Relaxed surfaces of MnAs2O6 (P-31m)

Miller indices refer to the conventional cell with roughly a = 4.8 Å, c = 4.7 Å. A slab's termination, or an adsorbate's site, needn't be the most stable one. Unless it was free, the lattice is the bulk crystal's, which may come from another functional.

A (10-12) slab (40 As, 20 Mn and 120 O atoms), relaxed in r2SCAN+U:
180
Lattice="9.5728 0 0 0 19.2455 0 0 0 24.2533" pbc="T T F"
O 8.622 2.855 7.08
O 8.621 7.666 7.08
O 8.621 12.477 7.08
O 8.621 17.288 7.08
O 5.647 1.987 7.225
O 5.647 6.799 7.225
O 5.647 11.61 7.225
O 5.647 16.421 7.224
O 0.692 0.883 7.794
As 7.021 2.722 7.83
O 0.691 5.694 7.794
As 7.021 7.533 7.83
O 0.692 10.505 7.794
As 7.021 12.345 7.83
O 0.692 15.317 7.794
As 7.021 17.155 7.83
Mn 3.795 2.336 8.165
Mn 3.794 7.148 8.165
Mn 3.794 11.959 8.165
Mn 3.794 16.77 8.164
O 1.663 3.273 8.26
O 1.663 8.084 8.26
O 1.663 12.896 8.26
O 1.663 17.707 8.26
O 6.575 4.204 8.389
O 6.574 9.016 8.389
O 6.575 13.827 8.389
O 6.574 18.638 8.388
As 0.053 2.353 8.58
As 0.053 7.164 8.581
As 0.053 11.976 8.581
As 0.053 16.787 8.58
O 3.042 0.582 9.07
O 7.879 1.789 9.083
O 3.042 5.394 9.071
O 7.879 6.601 9.084
O 3.042 10.205 9.071
O 7.879 11.412 9.084
O 3.042 15.016 9.07
O 7.879 16.223 9.084
As 1.27 4.794 9.243
As 1.27 9.606 9.243
As 1.27 14.417 9.243
As 1.27 19.229 9.243
O 9.305 3.887 9.555
O 9.305 8.699 9.555
O 9.305 13.51 9.555
O 9.305 18.321 9.555
O 4.337 3.284 9.933
O 4.337 8.096 9.934
O 4.337 12.907 9.933
O 4.337 17.718 9.933
O 0.691 1.501 10.114
O 0.691 6.313 10.114
O 0.691 11.124 10.114
O 0.691 15.935 10.114
Mn 7.351 0.02 10.161
Mn 7.351 4.832 10.162
Mn 7.351 9.643 10.162
Mn 7.351 14.454 10.162
O 5.249 0.908 10.455
O 5.25 5.72 10.455
O 5.249 10.531 10.455
O 5.25 15.342 10.455
As 3.671 0 10.707
As 3.671 4.811 10.707
As 3.671 9.622 10.707
As 3.671 14.434 10.707
O 1.987 4.165 10.845
O 1.986 8.976 10.845
O 1.987 13.788 10.845
O 1.986 18.599 10.845
O 6.598 3.052 11.264
O 6.598 7.863 11.264
O 6.598 12.674 11.264
O 6.598 17.486 11.264
As 4.885 2.398 11.445
As 4.885 7.209 11.445
As 4.885 12.021 11.445
As 4.885 16.832 11.445
O 3.286 1.511 11.681
O 3.286 6.322 11.681
O 3.286 11.133 11.681
O 3.286 15.945 11.681
O 7.969 0.893 12.038
O 7.968 5.704 12.038
O 7.969 10.516 12.039
O 7.968 15.327 12.038
Mn 1.309 2.406 12.126
Mn 1.309 7.217 12.127
Mn 1.309 12.028 12.127
Mn 1.309 16.84 12.127
O 4.223 3.918 12.215
O 4.223 8.73 12.215
O 4.223 13.541 12.215
O 4.223 18.352 12.215
O 8.906 3.301 12.572
O 8.906 8.112 12.573
O 8.906 12.924 12.572
O 8.906 17.735 12.572
As 7.306 2.414 12.808
As 7.306 7.225 12.809
As 7.306 12.036 12.809
As 7.306 16.848 12.808
O 5.593 1.76 12.989
O 5.593 6.571 12.99
O 5.593 11.382 12.99
O 5.593 16.194 12.989
O 0.632 0.646 13.408
O 0.632 5.458 13.408
O 0.632 10.269 13.409
O 0.632 15.08 13.408
As 8.52 0 13.546
As 8.52 4.812 13.546
As 8.52 9.623 13.547
As 8.52 14.434 13.546
O 6.942 3.903 13.798
O 6.942 8.715 13.798
O 6.942 13.526 13.798
O 6.942 18.337 13.798
O 1.928 3.31 14.139
Mn 4.84 4.791 14.091
O 1.928 8.122 14.14
Mn 4.841 9.603 14.092
O 1.928 12.933 14.139
Mn 4.84 14.414 14.091
O 1.928 17.744 14.139
Mn 4.841 19.225 14.091
O 7.855 1.527 14.32
O 7.855 6.338 14.32
O 7.855 11.15 14.32
O 7.855 15.961 14.32
O 2.886 0.924 14.698
O 2.886 5.736 14.698
O 2.886 10.547 14.698
O 2.886 15.358 14.698
As 1.349 0.017 15.01
As 1.349 4.828 15.01
As 1.349 9.64 15.011
As 1.349 14.451 15.01
O 4.313 3.022 15.169
O 9.149 4.229 15.183
O 4.313 7.834 15.17
O 9.149 9.04 15.183
O 4.313 12.645 15.17
O 9.149 13.852 15.183
O 4.313 17.456 15.17
O 9.149 18.663 15.183
As 2.566 2.458 15.673
As 2.565 7.27 15.673
As 2.565 12.081 15.673
As 2.566 16.893 15.673
O 5.617 0.607 15.865
O 5.617 5.418 15.865
O 5.617 10.23 15.865
O 5.617 15.041 15.864
O 0.956 1.539 15.993
O 0.956 6.35 15.993
O 0.956 11.161 15.993
O 0.956 15.973 15.993
Mn 8.398 2.475 16.088
Mn 8.397 7.286 16.089
Mn 8.397 12.098 16.089
Mn 8.397 16.909 16.088
As 5.17 2.09 16.423
As 5.17 6.901 16.423
As 5.17 11.713 16.423
As 5.17 16.524 16.423
O 1.927 3.929 16.459
O 1.927 8.74 16.46
O 1.927 13.551 16.459
O 1.927 18.363 16.459
O 6.544 2.824 17.028
O 6.544 7.635 17.029
O 6.544 12.447 17.029
O 6.544 17.258 17.028
O 3.57 1.957 17.173
O 3.57 6.768 17.174
O 3.57 11.58 17.174
O 3.57 16.391 17.173

A (10-12) slab (40 As, 20 Mn and 120 O atoms), relaxed in r2SCAN+U:
180
Lattice="9.5728 0 0 0 19.2455 0 0 0 24.7904" pbc="T T F"
O 0.593 0.934 7.244
O 0.544 5.701 7.235
O 0.593 10.557 7.244
O 0.544 15.323 7.235
O 1.337 3.273 7.566
O 1.277 8.076 7.552
O 1.337 12.896 7.566
O 1.277 17.698 7.552
Mn 3.126 2.404 7.766
Mn 3.126 12.026 7.766
O 7.843 1.811 8.135
O 7.859 6.69 8.112
O 7.843 11.433 8.135
O 7.859 16.313 8.112
As 9.442 2.28 8.237
As 9.482 7.109 8.181
As 9.442 11.902 8.237
As 9.482 16.731 8.181
O 2.937 0.494 8.326
O 2.933 5.267 8.329
O 2.937 10.117 8.326
O 2.933 14.89 8.329
As 1.197 4.802 8.599
As 1.157 9.526 8.593
As 1.197 14.425 8.599
As 1.157 19.149 8.593
O 9.15 3.92 8.982
O 9.141 8.748 9.048
O 9.15 13.543 8.982
O 9.141 18.371 9.048
O 4.385 3.265 9.087
O 4.383 8.091 9.144
O 4.385 12.888 9.087
O 4.383 17.714 9.144
Mn 7.319 5.029 9.334
Mn 7.319 14.652 9.334
Mn 7.292 0.116 9.36
Mn 7.292 9.739 9.36
O 5.277 0.867 9.625
O 0.685 1.484 9.591
O 5.272 5.669 9.645
O 0.651 6.286 9.591
O 5.277 10.489 9.625
O 0.685 11.107 9.591
O 5.272 15.292 9.645
O 0.651 15.909 9.591
As 3.66 4.799 9.903
As 3.686 9.537 9.921
As 3.66 14.422 9.903
As 3.686 19.159 9.921
O 1.967 4.067 10.133
O 1.974 8.904 10.125
O 1.967 13.69 10.133
O 1.974 18.526 10.125
O 6.618 3.034 10.451
O 6.625 7.847 10.468
O 6.618 12.656 10.451
O 6.625 17.47 10.468
As 4.923 2.371 10.619
As 4.908 7.2 10.604
As 4.923 11.994 10.619
As 4.908 16.823 10.604
O 3.323 1.481 10.838
O 3.323 11.104 10.838
O 3.316 6.292 10.886
O 3.316 15.915 10.886
O 7.959 5.712 11.249
O 7.959 15.335 11.249
O 7.954 0.893 11.251
O 7.954 10.516 11.251
O 4.245 3.885 11.397
Mn 1.367 7.225 11.448
O 4.245 13.508 11.397
Mn 1.367 16.848 11.448
Mn 1.367 2.42 11.454
O 4.236 8.707 11.463
Mn 1.367 12.042 11.454
O 4.236 18.33 11.463
O 8.902 3.292 11.795
O 8.903 8.101 11.82
O 8.902 12.914 11.795
O 8.903 17.723 11.82
As 7.306 2.416 12.034
As 7.298 7.225 12.046
As 7.306 12.038 12.034
As 7.298 16.847 12.046
O 5.587 1.758 12.203
O 5.587 6.568 12.2
O 5.587 11.381 12.203
O 5.587 16.191 12.2
O 0.659 0.648 12.588
O 0.659 5.46 12.591
O 0.659 10.271 12.588
O 0.659 15.083 12.591
As 8.521 4.804 12.745
As 8.521 14.427 12.745
As 8.513 9.613 12.757
As 8.513 19.235 12.757
O 6.916 3.928 12.971
O 6.917 8.737 12.995
O 6.916 13.55 12.971
O 6.917 18.36 12.995
O 2.01 3.321 13.327
Mn 4.879 4.803 13.342
Mn 4.879 9.609 13.337
O 2.01 12.944 13.327
Mn 4.879 14.426 13.342
Mn 4.879 19.232 13.337
O 2.001 8.143 13.393
O 2.001 17.766 13.393
O 7.865 1.513 13.539
O 7.86 6.316 13.542
O 7.865 11.136 13.539
O 7.86 15.939 13.542
O 2.93 5.736 13.904
O 2.93 15.359 13.904
O 2.923 0.925 13.952
O 2.923 10.547 13.952
As 1.323 0.035 14.172
As 1.338 4.828 14.187
As 1.323 9.657 14.172
As 1.338 14.451 14.187
O 9.193 4.181 14.322
O 9.201 8.995 14.34
O 9.193 13.804 14.322
O 9.201 18.618 14.34
O 4.272 3.125 14.666
O 4.279 7.961 14.657
O 4.272 12.748 14.666
O 4.279 17.584 14.657
As 2.56 2.492 14.87
As 2.586 7.229 14.887
As 2.56 12.115 14.87
As 2.586 16.852 14.887
O 0.974 6.359 15.145
O 0.974 15.982 15.145
O 5.561 0.921 15.199
O 0.969 1.539 15.166
O 5.595 5.742 15.199
O 5.561 10.544 15.199
O 0.969 11.162 15.166
O 5.595 15.365 15.199
Mn 8.527 2.289 15.431
Mn 8.527 11.912 15.431
Mn 8.499 7 15.457
Mn 8.499 16.622 15.457
O 1.863 3.937 15.647
O 1.863 13.56 15.647
O 6.677 3.28 15.743
O 1.861 8.763 15.704
O 6.677 12.903 15.743
O 1.861 18.386 15.704
O 6.669 8.109 15.808
O 6.669 17.731 15.808
As 5.089 2.502 16.198
As 5.049 7.226 16.192
As 5.089 12.125 16.198
As 5.049 16.849 16.192
O 3.309 1.911 16.464
O 3.313 6.761 16.462
O 3.309 11.534 16.464
O 3.313 16.384 16.462
As 6.376 0.126 16.554
As 6.337 4.92 16.609
As 6.376 9.749 16.554
As 6.337 14.542 16.609
O 7.976 0.595 16.656
O 7.959 5.338 16.679
O 7.976 10.218 16.656
O 7.959 14.961 16.679
Mn 3.12 0.002 17.025
Mn 3.12 9.625 17.025
O 4.969 3.953 17.239
O 4.909 8.755 17.224
O 4.969 13.576 17.239
O 4.909 18.378 17.224
O 5.653 1.472 17.547
O 5.653 11.094 17.547
O 5.702 6.328 17.555
O 5.702 15.951 17.555

A (10-11) slab (16 As, 8 Mn and 48 O atoms), relaxed in r2SCAN+U:
72
Lattice="6.7335 0 0 3.2955 8.9876 0 0 0 25.809" pbc="T T F"
O 6.385 0.884 7.175
O 4.666 5.378 7.175
O 1.657 2.599 7.281
O 6.672 7.093 7.281
O 4.939 2.822 7.844
O 3.22 7.315 7.844
As 6.821 2.503 7.875
As 5.102 6.997 7.875
Mn 3.176 1.424 8.217
Mn 8.191 5.918 8.217
O 6.75 4.238 8.443
O 5.031 8.732 8.443
As 4.912 4.439 8.669
As 9.927 8.933 8.669
O 3.113 4.434 9.07
O 8.127 8.928 9.07
O 6.913 1.664 9.427
O 5.194 6.158 9.427
O 2.938 2.071 10.245
O 7.953 6.565 10.245
O 5 3.769 10.393
O 3.281 8.262 10.393
As 3.214 3.805 10.785
As 8.228 8.299 10.785
O 8.147 4.061 11.074
O 6.428 8.555 11.074
Mn 6.557 2.528 11.398
Mn 4.838 7.022 11.398
O 5.012 0.955 11.59
O 3.293 5.449 11.59
As 3.215 1.22 11.852
As 8.229 5.714 11.852
O 1.421 1.214 12.236
O 6.435 5.707 12.236
O 3.491 2.95 12.393
O 8.505 7.444 12.393
O 6.253 3.353 13.416
O 4.534 7.847 13.416
O 3.309 0.595 13.573
O 8.323 5.089 13.573
As 1.515 0.589 13.957
As 6.53 5.083 13.957
O 6.451 0.854 14.219
O 4.732 5.348 14.219
Mn 3.187 3.775 14.411
Mn 8.202 8.268 14.411
O 1.597 2.242 14.735
O 6.611 6.736 14.735
As 6.53 2.498 15.024
As 4.811 6.992 15.024
O 4.744 2.534 15.416
O 3.025 7.028 15.416
O 6.806 4.232 15.564
O 5.087 8.726 15.564
O 4.55 0.145 16.382
O 2.831 4.639 16.382
O 6.631 1.869 16.739
O 4.912 6.362 16.739
As 4.832 1.863 17.14
As 3.113 6.357 17.14
O 2.994 2.065 17.365
O 8.008 6.558 17.365
Mn 1.553 0.385 17.592
Mn 6.568 4.879 17.592
As 2.923 3.8 17.934
As 7.937 8.294 17.934
O 4.806 3.481 17.965
O 3.087 7.975 17.965
O 8.087 3.704 18.527
O 6.368 8.198 18.527
O 5.078 0.925 18.634
O 3.359 5.419 18.634

A (0001) slab (24 As, 12 Mn and 72 O atoms), relaxed in r2SCAN+U:
108
Lattice="8.3335 0 0 0 9.6227 0 0 0 28.4119" pbc="T T F"
Mn 0 0 7.752
Mn 0 4.812 7.752
O 1.596 0.933 8.432
O 6.737 0.933 8.432
O 0 2.948 8.397
O 1.597 5.744 8.432
O 6.737 5.744 8.432
O 0 7.759 8.397
O 4.167 0.601 8.493
O 2.566 3.333 8.459
O 5.768 3.333 8.459
O 4.167 5.412 8.493
O 2.566 8.144 8.459
O 5.767 8.144 8.459
As 1.433 2.429 9.498
As 6.901 2.429 9.498
As 2.821 4.796 9.471
As 5.513 4.796 9.471
As 1.433 7.24 9.498
As 6.901 7.24 9.498
As 2.821 9.607 9.471
As 5.513 9.607 9.471
O 0 1.766 10.449
O 0 6.577 10.449
O 2.624 1.512 10.51
O 5.709 1.512 10.51
O 1.496 3.957 10.498
O 6.838 3.957 10.498
O 4.167 4.152 10.547
O 2.624 6.324 10.51
O 5.709 6.324 10.51
O 1.496 8.768 10.498
O 6.837 8.768 10.498
O 4.167 8.963 10.547
Mn 4.167 2.393 11.849
Mn 4.167 7.205 11.849
Mn 0 0.013 11.864
Mn 0 4.824 11.864
O 4.167 0.632 13.191
O 1.537 0.888 13.189
O 6.797 0.888 13.189
O 0 3.031 13.185
O 2.627 3.294 13.187
O 5.706 3.294 13.187
O 4.167 5.444 13.191
O 1.537 5.7 13.189
O 6.797 5.7 13.189
O 0 7.843 13.185
O 2.627 8.105 13.187
O 5.706 8.105 13.187
As 2.778 0 14.206
As 5.555 0 14.206
As 1.389 2.406 14.206
As 6.944 2.406 14.206
As 2.778 4.811 14.206
As 5.555 4.811 14.206
As 1.389 7.217 14.206
As 6.944 7.217 14.206
O 2.627 1.517 15.225
O 5.706 1.517 15.225
O 0 1.78 15.227
O 1.537 3.923 15.223
O 6.797 3.923 15.223
O 4.167 4.179 15.221
O 2.627 6.329 15.225
O 5.706 6.329 15.225
O 0 6.591 15.227
O 1.537 8.735 15.223
O 6.797 8.735 15.223
O 4.167 8.99 15.221
Mn 0 4.799 16.548
Mn 0 9.61 16.548
Mn 4.167 2.418 16.563
Mn 4.167 7.23 16.563
O 4.167 0.66 17.865
O 1.496 0.854 17.914
O 6.837 0.854 17.914
O 2.624 3.299 17.902
O 5.709 3.299 17.902
O 4.167 5.471 17.865
O 1.496 5.666 17.914
O 6.838 5.666 17.914
O 2.624 8.11 17.902
O 5.709 8.11 17.902
O 0 3.046 17.963
O 0 7.857 17.963
As 2.821 0.015 18.941
As 5.513 0.015 18.941
As 1.433 2.383 18.914
As 6.901 2.383 18.914
As 2.821 4.827 18.941
As 5.513 4.827 18.941
As 1.433 7.194 18.914
As 6.901 7.194 18.914
O 4.167 4.21 19.919
O 4.167 9.022 19.919
O 2.566 1.478 19.953
O 5.767 1.478 19.953
O 0 1.863 20.015
O 1.597 3.879 19.98
O 6.737 3.879 19.98
O 2.566 6.29 19.953
O 5.768 6.29 19.953
O 0 6.675 20.015
O 1.596 8.69 19.98
O 6.737 8.69 19.98
Mn 0 0 20.66
Mn 0 4.811 20.66

A (21-31) slab (16 As, 8 Mn and 48 O atoms), relaxed in r2SCAN+U:
72
Lattice="6.7335 0 0 -1.8614 9.39 0 0 0 26.6861" pbc="T T F"
O 2.136 1.07 7.224
O 2.702 5.768 7.581
O 1.251 7.936 7.602
O -0.397 6.034 7.833
As 0.011 9.011 7.973
O -1.713 8.681 8.063
O 4.998 3.275 8.248
As 1.223 6.148 8.287
Mn 1.611 2.662 8.374
Mn 4.533 5.32 8.521
O 1.116 4.447 9.143
O 0.021 1.669 9.343
As 4.974 2.122 9.45
O 4.844 0.317 9.623
O 3.144 2.224 9.733
O -0.045 9.172 9.723
As 4.783 9.287 9.815
O 1.567 6.674 9.976
O 4.465 7.677 10.503
O 3.235 4.673 10.75
As 1.432 5.01 10.829
O 5.042 2.727 11.104
O -0.331 5.24 11.134
Mn 1.452 8.655 11.187
As 3.201 2.959 11.4
O 1.409 3.264 11.448
O 0.093 0.364 11.584
O 3.008 1.282 12.141
O -0.187 7.722 12.268
As 4.754 8.073 12.287
O 1.565 5.768 12.502
Mn -0.111 2.295 12.664
O 2.984 8.323 12.65
As -0.259 5.945 12.774
O 4.68 6.331 12.808
O 3.503 3.405 13.124
O -0.499 4.278 13.552
O 5.058 1.352 13.867
As 3.262 1.737 13.901
Mn 3.116 5.388 14.012
O 4.892 8.749 14.025
O 1.439 1.915 14.174
As 3.122 8.999 14.389
O 1.329 9.351 14.408
O -0.005 6.401 14.535
O 2.911 7.319 15.092
O 1.594 4.419 15.227
As -0.197 4.724 15.275
O 3.335 2.442 15.542
Mn -0.31 8.419 15.489
O 4.695 4.956 15.572
As 1.572 2.673 15.847
O -0.231 3.01 15.926
O 5.272 0.006 16.172
O 1.437 1.01 16.7
O -0.14 5.459 16.942
As 3.093 7.786 16.861
O 1.188 7.902 16.953
O 4.893 7.366 17.052
As 4.763 5.561 17.226
O 2.983 6.014 17.332
O 1.889 3.237 17.532
Mn 5.206 2.364 18.155
Mn 1.394 5.021 18.302
As 1.782 1.536 18.389
O 4.739 4.409 18.428
O 2.856 8.392 18.613
As 1.132 8.063 18.702
O 3.402 1.648 18.841
O 0.303 1.917 19.095
O -0.108 9.138 19.074
O 0.867 6.613 19.451

A (10-12) slab (64 As, 32 Mn and 192 O atoms), relaxed in r2SCAN+U with the first 112 atoms held:
288
Lattice="9.5728 0 0 0 19.2455 0 0 0 30.4045" pbc="T T F"
Mn 1.309 2.406 12.127
Mn 1.309 7.217 12.127
Mn 1.309 12.028 12.127
Mn 1.309 16.84 12.127
O 4.256 3.924 12.256
O 4.256 8.735 12.256
O 4.256 13.546 12.256
O 4.256 18.358 12.256
O 8.885 3.293 12.535
O 8.885 8.105 12.535
O 8.885 12.916 12.535
O 8.885 17.727 12.535
As 7.305 2.406 12.81
As 7.305 7.217 12.81
As 7.305 12.028 12.81
As 7.305 16.84 12.81
O 5.595 1.775 13.012
O 5.595 6.587 13.012
O 5.595 11.398 13.012
O 5.595 16.21 13.012
O 0.651 0.63 13.291
O 0.651 5.442 13.291
O 0.651 10.253 13.291
O 0.651 15.064 13.291
As 8.514 0 13.494
As 8.514 4.811 13.494
As 8.514 9.623 13.494
As 8.514 14.434 13.494
O 6.934 3.924 13.769
O 6.934 8.735 13.769
O 6.934 13.546 13.769
O 6.934 18.358 13.769
O 1.99 3.293 14.048
O 1.99 8.105 14.048
O 1.99 12.916 14.048
O 1.99 17.727 14.048
Mn 4.937 0 14.177
Mn 4.937 4.811 14.177
Mn 4.937 9.623 14.177
Mn 4.937 14.434 14.177
O 7.884 1.518 14.306
O 7.884 6.329 14.306
O 7.884 11.141 14.306
O 7.884 15.952 14.306
O 2.94 0.888 14.585
O 2.94 5.699 14.585
O 2.94 10.51 14.585
O 2.94 15.322 14.585
As 1.359 0 14.861
As 1.359 4.811 14.861
As 1.359 9.623 14.861
As 1.359 14.434 14.861
O 9.222 4.181 15.063
O 9.222 8.992 15.063
O 9.222 13.804 15.063
O 9.222 18.615 15.063
O 4.278 3.036 15.342
O 4.278 7.847 15.342
O 4.278 12.659 15.342
O 4.278 17.47 15.342
As 2.569 2.406 15.544
As 2.569 7.217 15.544
As 2.569 12.028 15.544
As 2.569 16.84 15.544
O 0.988 1.518 15.819
O 0.988 6.329 15.819
O 0.988 11.141 15.819
O 0.988 15.952 15.819
O 5.617 0.888 16.098
O 5.617 5.699 16.098
O 5.617 10.51 16.098
O 5.617 15.322 16.098
Mn 8.564 2.406 16.227
Mn 8.564 7.217 16.227
Mn 8.564 12.028 16.227
Mn 8.564 16.84 16.227
O 1.938 3.924 16.357
O 1.938 8.735 16.357
O 1.938 13.546 16.357
O 1.938 18.358 16.357
O 6.567 3.293 16.635
O 6.567 8.105 16.635
O 6.567 12.916 16.635
O 6.567 17.727 16.635
As 4.987 2.406 16.911
As 4.987 7.217 16.911
As 4.987 12.028 16.911
As 4.987 16.84 16.911
O 3.277 1.775 17.113
O 3.277 6.587 17.113
O 3.277 11.398 17.113
O 3.277 16.21 17.113
O 7.906 0.63 17.392
O 7.906 5.442 17.392
O 7.906 10.253 17.392
O 7.906 15.064 17.392
As 6.196 0 17.594
As 6.196 4.811 17.594
As 6.196 9.623 17.594
As 6.196 14.434 17.594
O 4.615 3.924 17.87
O 4.615 8.735 17.87
O 4.615 13.546 17.87
O 4.615 18.358 17.87
O 9.244 3.293 18.149
O 9.244 8.105 18.149
O 9.244 12.916 18.149
O 9.244 17.727 18.149
Mn 2.619 0 18.278
Mn 2.619 4.811 18.278
Mn 2.619 9.623 18.278
Mn 2.619 14.434 18.278
O 8.633 2.851 7.082
O 8.633 7.662 7.083
O 8.633 12.473 7.083
O 8.633 17.284 7.082
O 5.655 1.973 7.233
O 5.655 6.784 7.233
O 5.655 11.596 7.233
O 5.655 16.406 7.233
O 0.708 0.882 7.8
As 7.032 2.711 7.829
O 0.708 5.694 7.8
As 7.032 7.522 7.83
O 0.708 10.505 7.8
As 7.032 12.333 7.83
O 0.708 15.316 7.8
As 7.032 17.144 7.829
Mn 3.808 2.334 8.184
Mn 3.808 7.146 8.184
Mn 3.808 11.957 8.184
Mn 3.808 16.768 8.184
O 1.679 3.272 8.271
O 1.679 8.084 8.271
O 1.679 12.895 8.271
O 1.679 17.706 8.271
O 6.575 4.193 8.383
O 6.575 9.004 8.383
O 6.575 13.816 8.383
O 6.575 18.627 8.382
As 0.066 2.351 8.586
As 0.066 7.163 8.586
As 0.066 11.974 8.586
As 0.066 16.785 8.586
O 3.053 0.583 9.092
O 7.889 1.785 9.085
O 3.053 5.394 9.093
O 7.889 6.596 9.086
O 3.053 10.205 9.093
O 7.889 11.408 9.086
O 3.053 15.017 9.093
O 7.889 16.219 9.086
As 1.285 4.794 9.252
As 1.285 9.605 9.252
As 1.285 14.417 9.252
As 1.285 19.228 9.251
O 9.317 3.886 9.557
O 9.317 8.698 9.557
O 9.317 13.509 9.557
O 9.317 18.32 9.557
O 4.338 3.29 9.957
O 4.339 8.101 9.958
O 4.338 12.912 9.957
O 4.338 17.724 9.957
Mn 7.347 0.01 10.149
O 0.699 1.5 10.12
Mn 7.347 4.821 10.15
O 0.699 6.311 10.12
Mn 7.347 9.632 10.15
O 0.699 11.122 10.12
Mn 7.347 14.444 10.15
O 0.699 15.934 10.12
O 5.253 0.91 10.475
O 5.253 5.721 10.475
O 5.253 10.532 10.475
O 5.253 15.344 10.475
As 3.679 0.002 10.738
As 3.679 4.814 10.738
As 3.679 9.625 10.739
As 3.679 14.436 10.738
O 1.997 4.163 10.864
O 1.997 8.975 10.864
O 1.997 13.786 10.864
O 1.997 18.597 10.863
O 6.595 3.04 11.265
O 6.594 7.851 11.265
O 6.595 12.662 11.265
O 6.594 17.474 11.265
As 4.888 2.404 11.46
As 4.888 7.216 11.46
As 4.888 12.027 11.46
As 4.888 16.838 11.46
O 3.291 1.519 11.695
O 3.291 6.33 11.696
O 3.291 11.141 11.696
O 3.291 15.953 11.695
O 7.952 0.893 12.008
O 7.951 5.704 12.008
O 7.952 10.516 12.009
O 7.951 15.327 12.008
O 5.549 1.513 18.396
O 5.549 6.324 18.396
O 5.549 11.136 18.396
O 5.549 15.947 18.396
O 0.637 0.887 18.709
O 0.637 5.699 18.709
O 0.637 10.51 18.709
O 0.637 15.321 18.709
As 8.613 0.001 18.944
As 8.613 4.813 18.945
As 8.613 9.624 18.945
As 8.613 14.436 18.944
O 6.906 4.177 19.14
O 6.906 8.989 19.14
O 6.906 13.8 19.139
O 6.906 18.611 19.139
O 1.931 3.054 19.541
O 1.931 7.865 19.541
O 1.931 12.676 19.541
O 1.931 17.488 19.541
As 0.249 2.403 19.666
As 0.249 7.215 19.666
As 0.249 12.026 19.666
As 0.249 16.837 19.666
O 8.248 1.496 19.929
O 8.248 6.307 19.93
O 8.248 11.119 19.929
O 8.248 15.93 19.929
O 3.229 0.906 20.285
Mn 6.154 2.396 20.255
O 3.229 5.717 20.285
Mn 6.154 7.207 20.255
O 3.229 10.529 20.285
Mn 6.154 12.018 20.255
O 3.229 15.34 20.284
Mn 6.154 16.83 20.255
O 9.162 3.927 20.447
O 9.162 8.739 20.447
O 9.162 13.55 20.447
O 9.162 18.361 20.447
O 4.184 3.331 20.847
O 4.184 8.142 20.848
O 4.184 12.954 20.847
O 4.184 17.765 20.847
As 2.643 2.423 21.153
As 2.643 7.234 21.153
As 2.643 12.046 21.153
As 2.643 16.857 21.153
O 5.612 0.621 21.319
O 0.875 1.823 21.312
O 5.612 5.432 21.32
O 0.875 6.635 21.312
O 5.612 10.243 21.319
O 0.875 11.446 21.312
O 5.612 15.055 21.319
O 0.875 16.257 21.312
As 3.862 0.054 21.818
As 3.862 4.866 21.818
As 3.862 9.677 21.818
As 3.862 14.488 21.818
O 6.926 3.024 22.022
O 6.926 7.836 22.022
O 6.926 12.647 22.022
O 6.926 17.458 22.022
O 2.249 3.945 22.133
O 2.249 8.756 22.133
O 2.249 13.568 22.133
O 2.249 18.379 22.133
Mn 0.12 0.071 22.22
Mn 0.119 4.883 22.22
Mn 0.12 9.694 22.221
Mn 0.12 14.506 22.22
O 3.22 1.523 22.604
As 6.469 4.506 22.575
O 3.22 6.335 22.604
As 6.469 9.318 22.575
O 3.22 11.146 22.604
As 6.469 14.129 22.575
O 3.22 15.958 22.604
As 6.469 18.941 22.575
O 7.846 0.433 23.171
O 7.845 5.244 23.172
O 7.845 10.056 23.172
O 7.846 14.867 23.171
O 4.868 4.366 23.322
O 4.868 9.178 23.322
O 4.868 13.989 23.322
O 4.868 18.801 23.322
